Relaxed surfaces of BaCu2Ga (R-3m)

Miller indices refer to the conventional cell with roughly a = 4.3 Å, c = 17.1 Å. A slab's termination, or an adsorbate's site, needn't be the most stable one. Unless it was free, the lattice is the bulk crystal's, which may come from another functional.

A (11-20) slab (7 Ba, 14 Cu and 7 Ga atoms), relaxed in r2SCAN:
28
Lattice="6.1879 0 0 -2.9553 6.7917 0 0 0 28.629" pbc="T T F"
Ba 0 0 7.353
Ga 1.616 3.396 7.946
Cu 2.781 1.216 8.046
Cu 0.451 5.576 8.046
Ba -1.478 3.396 9.784
Ga 3.094 0 10.1
Cu 1.769 2.134 10.113
Cu 1.464 4.658 10.113
Ba 0 0 12.068
Cu 2.895 1.265 12.21
Ga 1.616 3.396 12.21
Cu 0.337 5.526 12.21
Ga 3.094 0 14.315
Cu 1.815 2.127 14.315
Ba -1.478 3.396 14.315
Cu 1.418 4.665 14.315
Cu 2.895 1.265 16.419
Ga 1.616 3.396 16.419
Cu 0.337 5.526 16.419
Ba 0 0 16.561
Ga 3.094 0 18.529
Cu 1.769 2.134 18.516
Cu 1.464 4.658 18.516
Ba -1.478 3.396 18.845
Cu 2.781 1.216 20.583
Cu 0.451 5.576 20.583
Ga 1.616 3.396 20.683
Ba 0 0 21.276

A (11-26) slab (7 Ba, 14 Cu and 7 Ga atoms), relaxed in r2SCAN:
28
Lattice="7.4069 0 0 2.469 7.105 0 0 0 26.4256" pbc="T T F"
Ba 6.238 0.922 7.904
Cu 4.951 4.04 8.132
Ga 7.386 4.489 8.344
Cu 2.449 4.448 8.434
Cu 1.197 2.671 9.663
Ba 4.975 6.651 9.666
Ga 3.692 2.917 9.847
Cu 6.181 3.166 10.092
Cu 4.938 1.358 11.306
Ga 7.411 1.568 11.501
Ba 8.706 5.269 11.453
Cu 2.464 1.878 11.724
Cu 1.251 0.093 13.02
Ga 3.703 0.362 13.213
Ba 4.938 3.915 13.213
Cu 6.156 0.631 13.406
Cu 7.412 5.952 14.701
Ga 2.464 6.261 14.925
Ba 1.17 2.561 14.973
Cu 4.938 6.472 15.12
Cu 3.695 4.663 16.333
Ga 6.184 4.913 16.578
Ba 4.901 1.178 16.759
Cu 8.679 5.158 16.762
Cu 7.427 3.381 17.992
Ga 2.49 3.34 18.081
Cu 4.925 3.789 18.294
Ba 3.638 6.907 18.521

A (2 1 -3 10) slab (10 Ba, 20 Cu and 10 Ga atoms), relaxed in r2SCAN:
40
Lattice="7.5218 0 0 -2.4312 11.0499 0 0 0 25.8497" pbc="T T F"
Ba 5.073 10.99 7.91
Cu 2.839 2.117 8.322
Ga 1.343 10.954 8.338
Cu 2.541 8.821 8.455
Ba 0.184 4.274 8.831
Cu 3.003 6.472 9.104
Cu 5.076 1.922 9.333
Ga 3.805 4.143 9.289
Ba 0.083 8.302 10.165
Cu 2.971 10.602 10.165
Ga 4.013 8.331 10.293
Cu 5.084 6.057 10.388
Cu 5.503 3.695 11.048
Ga 6.572 1.467 11.214
Ba 2.59 1.404 11.306
Cu 5.062 10.227 11.475
Ba 2.638 5.54 12.338
Ga -1.04 5.551 12.347
Cu 5.356 7.786 12.284
Cu -0.017 3.305 12.529
Cu 0.245 0.883 13.321
Ga -1.164 9.687 13.502
Ba 2.681 9.698 13.512
Cu -0.037 7.452 13.565
Cu 0.256 5.011 14.375
Ba 5.16 2.783 14.544
Ga 1.178 2.72 14.636
Cu 2.247 0.493 14.802
Cu 0.235 9.18 15.462
Ga 1.306 6.907 15.556
Cu 2.348 4.635 15.684
Ba 5.235 6.935 15.685
Cu 2.674 2.266 16.517
Ga 3.945 0.045 16.561
Cu 2.316 8.765 16.746
Ba -2.387 10.963 17.019
Cu 2.778 6.416 17.395
Cu 4.911 2.071 17.528
Ga 3.975 4.284 17.511
Ba 0.246 4.248 17.94

A (2 0 -2 11) slab (18 Ba, 36 Cu and 18 Ga atoms), relaxed in r2SCAN:
72
Lattice="8.5527 0 0 -2.1382 17.6967 0 0 0 26.4867" pbc="T T F"
Ba 6.416 16.868 7.747
Cu 0.027 12.74 8.441
Cu 4.251 12.742 8.435
Ga 6.416 13.696 8.837
Ga 2.138 13.851 8.764
Ba 2.135 10.081 8.908
Ba 6.418 10.073 8.91
Cu -0.006 15.086 9.177
Cu 4.283 15.086 9.177
Cu 4.276 5.448 9.543
Cu 0 5.412 9.582
Ga 2.132 6.423 9.925
Ga 6.421 6.42 9.929
Cu 2.139 15.977 10.004
Ba 2.153 2.827 10.094
Ba 6.4 2.828 10.093
Cu 0 7.744 10.311
Cu 4.276 7.757 10.306
Cu 6.415 15.674 10.434
Ga 0.002 16.981 10.722
Ga 4.274 16.981 10.722
Cu 0 0.405 11.231
Cu 4.277 0.391 11.336
Cu 2.138 8.303 11.518
Cu 6.414 8.302 11.519
Ba 0.004 13.024 11.509
Ba 4.272 13.021 11.503
Ga 4.276 9.447 12.048
Ga 0 9.438 12.058
Cu 2.134 0.907 12.596
Cu 6.419 0.908 12.595
Cu 2.138 10.569 12.577
Cu 6.415 10.566 12.583
Ba 4.277 5.561 12.712
Ba 0 5.594 12.765
Ga 0 1.956 13.233
Ga 4.276 1.983 13.254
Ba 2.139 16.042 13.722
Ba 6.414 16.076 13.775
Cu 2.142 3.033 13.891
Cu 6.41 3.032 13.891
Cu 0.001 11.067 13.91
Cu 4.276 11.071 13.904
Ga 2.138 12.198 14.429
Ga 6.415 12.189 14.439
Ba 2.134 8.612 14.978
Ba 6.419 8.615 14.984
Cu 0 13.333 14.969
Cu 4.277 13.334 14.967
Cu 0 3.549 15.151
Cu 4.276 3.535 15.255
Ga 2.136 4.655 15.765
Ga 6.417 4.656 15.765
Cu 4.276 5.962 16.053
Cu 2.138 13.892 16.176
Cu 6.415 13.879 16.181
Ba 2.123 1.113 16.393
Ba 6.429 1.112 16.394
Cu 0 5.659 16.483
Ga 0.006 15.213 16.562
Ga 4.27 15.217 16.558
Cu 2.138 16.225 16.905
Cu 6.415 16.189 16.944
Cu 2.144 6.55 17.309
Cu 6.408 6.55 17.31
Ga 4.275 7.94 17.65
Ba 0.003 11.555 17.579
Ba 4.273 11.563 17.577
Ga 0 7.785 17.723
Cu 2.111 8.896 18.046
Cu 6.44 8.894 18.052
Ba 4.275 4.768 18.74

A (1 2 -3 11) slab (20 Ba, 40 Cu and 20 Ga atoms), relaxed in r2SCAN:
80
Lattice="10.5565 0 0 -5.0344 16.4001 0 0 0 26.1808" pbc="T T F"
Ba 4.646 2.671 8.3
Ba -2.854 10.84 8.261
Ga 0.614 11.879 8.413
Cu 5.992 7.973 8.611
Cu -1.804 16.169 8.63
Cu 7.067 5.72 8.739
Cu -0.651 13.948 8.662
Ba 0.867 8.475 9.089
Ba 8.638 0.407 9.177
Ga 1.473 1.357 9.247
Ga 4.249 9.58 9.214
Cu -1.11 5.571 9.521
Cu 2.802 11.565 9.499
Cu 1.707 13.828 9.505
Cu 0.101 3.363 9.612
Ga 0.285 15.875 9.796
Ga 8.024 7.613 9.903
Ba -3.619 14.458 10.386
Cu 2.39 3.341 10.549
Ba 4.238 6.307 10.493
Cu 5.124 11.54 10.487
Cu 6.322 9.343 10.62
Cu 3.535 1.104 10.694
Ga 3.571 13.392 11.006
Ga 0.767 5.186 11.058
Cu 5.947 1.19 11.428
Ba 7.727 4.056 11.508
Cu -0.743 7.096 11.515
Cu -1.84 9.386 11.454
Ba -0.096 12.236 11.529
Cu 2.053 15.306 11.473
Ga 7.073 11.206 12.002
Ga 4.291 2.946 12.103
Cu 1.54 7.063 12.493
Cu 4.322 15.247 12.501
Ba 0.617 1.726 12.598
Cu 2.622 4.708 12.629
Ba 3.356 9.997 12.591
Cu 5.393 12.917 12.623
Ga 7.727 0.657 13.054
Ga -0.094 8.83 13.127
Cu 5.011 4.779 13.551
Ba 7.016 7.76 13.583
Cu -2.795 12.969 13.557
Ba -0.757 15.89 13.589
Cu 6.093 2.423 13.688
Cu -1.724 10.639 13.68
Ga 3.342 6.541 14.078
Ga -4.475 14.68 14.179
Cu 9.473 0.101 14.726
Cu 8.375 2.39 14.666
Ba -0.094 5.43 14.673
Cu 0.545 10.581 14.707
Ba 2.694 13.651 14.652
Cu 1.686 8.296 14.753
Ga 6.866 4.3 15.122
Ga -0.972 12.494 15.175
Cu 4.098 8.382 15.487
Cu 1.311 0.144 15.56
Cu 5.243 6.145 15.632
Ba 3.395 3.179 15.688
Cu -2.526 14.346 15.694
Ba 6.218 11.429 15.794
Ga -0.391 1.873 16.277
Ga 2.313 10.012 16.385
Cu 7.532 6.123 16.569
Cu 8.743 3.915 16.66
Cu 0.892 12.058 16.676
Cu -0.204 14.322 16.682
Ga 6.16 8.129 16.934
Ba -1.006 9.079 17.004
Ga -1.651 16.307 16.967
Ba 6.766 1.011 17.092
Cu 0.566 3.766 17.442
Cu 3.249 11.939 17.519
Cu 1.641 1.513 17.57
Cu 4.402 9.718 17.551
Ga 1.985 14.008 17.768
Ba 2.986 6.816 17.881
Ba 5.452 15.046 17.919

A (1 0 -1 10) slab (7 Ba, 14 Cu and 7 Ga atoms), relaxed in r2SCAN with the first 12 atoms held:
28
Lattice="4.2763 0 0 0 13.5863 0 0 0 26.855" pbc="T T F"
Ga 2.138 0.189 11.222
Ba 0 6.983 11.222
Cu 0 1.443 11.45
Cu 2.138 2.301 12.54
Ga 0 3.554 12.768
Ba 2.138 10.348 12.768
Cu 2.138 4.808 12.997
Cu 0 5.666 14.087
Ba 0 0.126 14.315
Ga 2.138 6.919 14.315
Cu 0 8.173 14.543
Cu 2.138 9.031 15.633
Cu 0 5.869 8.376
Ga 2.138 6.979 8.459
Cu 0 8.327 8.503
Cu 2.138 9.275 9.334
Ba 2.138 3.41 9.538
Ga 0 10.455 9.741
Cu 2.138 11.658 9.984
Cu 0 12.658 10.781
Ba 2.138 3.483 15.851
Ga 0 10.256 15.916
Cu 2.138 11.54 15.992
Ga 2.138 0.161 17.201
Cu 0 12.364 17.188
Cu 0 1.217 17.274
Ba 0 7.099 17.384
Ba 2.138 10.749 18.905

A (2 0 -2 11) slab (9 Ba, 18 Cu and 9 Ga atoms), relaxed in r2SCAN with the first 15 atoms held:
36
Lattice="4.2763 0 0 -2.1382 17.6967 0 0 0 26.4421" pbc="T T F"
Ba 0 9.171 11.418
Cu 2.138 14.035 11.373
Cu 2.138 4.308 11.462
Ga 0 5.458 12.011
Ba 0 1.744 12.605
Cu 2.138 6.608 12.56
Cu 0 14.577 12.65
Ga 2.138 15.727 13.199
Cu 0 16.877 13.748
Cu 0 7.15 13.837
Ba 2.138 12.013 13.792
Ga 2.138 8.299 14.386
Cu 0 9.449 14.935
Ba 2.138 4.586 14.98
Cu 2.138 17.419 15.024
Cu 0 8.818 8.386
Ga 2.138 9.883 8.715
Ba 2.138 6.138 8.872
Cu 0 11.173 9.104
Cu 0 1.448 9.482
Ga 2.138 2.459 9.806
Cu 2.138 11.899 10.127
Ba 0 16.455 10.06
Cu 0 3.808 10.188
Ga 0 12.873 10.878
Ga 2.138 0.719 15.744
Cu 0 2.031 16.052
Cu 2.138 9.922 16.211
Ba 0 14.87 16.252
Ga 0 11.259 16.608
Cu 2.138 12.247 16.968
Cu 2.138 2.568 17.393
Ba 0 7.582 17.523
Ga 0 3.925 17.722
Cu 2.138 4.941 18.067
Ba 0 0.601 18.67

A (0 1 -1 11) slab (16 Ba, 32 Cu and 16 Ga atoms), relaxed in r2SCAN:
64
Lattice="8.5527 0 0 2.1382 14.717 0 0 0 27.2226" pbc="T T F"
Ga 8.555 3.301 8.501
Ba 4.269 9.681 8.614
Ba 8.564 9.536 8.659
Cu 8.557 0.852 8.78
Cu 4.279 1.002 8.838
Cu 2.124 2.184 8.926
Cu 6.435 2.18 8.919
Ga 4.297 14.543 9.447
Ga 8.539 14.533 9.422
Ba 6.385 5.537 9.843
Ba 2.162 5.538 9.854
Cu 2.141 13.405 9.873
Cu 6.419 13.47 9.98
Cu 8.552 12.23 10.203
Cu 4.284 12.258 10.265
Ga 2.137 11.205 10.902
Ga 6.422 11.198 10.863
Cu 2.14 8.73 11.203
Cu 6.416 8.717 11.18
Ba 4.278 2.088 11.606
Ba 8.549 2.162 11.576
Cu 4.28 10.112 11.606
Cu 8.552 10.119 11.618
Ga 4.276 7.674 11.949
Ga 8.555 7.672 11.962
Cu 4.278 5.297 12.74
Cu 2.139 6.67 12.746
Cu 6.415 6.662 12.748
Cu 8.551 5.315 12.773
Ba 4.262 13.498 13.045
Ba 8.571 13.482 13.02
Ga 2.148 4.336 13.615
Ga 6.405 4.324 13.607
Ba 2.12 9.895 14.202
Ba 6.429 9.879 14.178
Cu 8.554 3.345 14.45
Cu 2.138 1.997 14.474
Cu 6.413 1.99 14.477
Cu 4.275 3.363 14.483
Ga 4.276 0.986 15.274
Ga 8.55 0.988 15.261
Ba 8.556 6.498 15.646
Ba 4.275 6.572 15.617
Cu 2.139 13.257 15.605
Cu 6.41 13.265 15.616
Cu 8.55 14.647 16.019
Cu 4.275 14.66 16.043
Ga 8.554 12.172 16.321
Ga 4.269 12.179 16.36
Cu 2.139 11.147 17.019
Cu 6.407 11.119 16.958
Cu 4.272 9.907 17.243
Cu 8.55 9.971 17.35
Ba 2.168 3.122 17.38
Ba 6.391 3.122 17.369
Ga 2.152 8.844 17.8
Ga 6.394 8.834 17.776
Cu 2.118 6.48 18.303
Cu 6.428 6.475 18.297
Cu 4.274 7.657 18.385
Cu 8.548 7.808 18.443
Ba 6.422 13.696 18.609
Ba 2.127 13.841 18.563
Ga 8.55 5.359 18.722
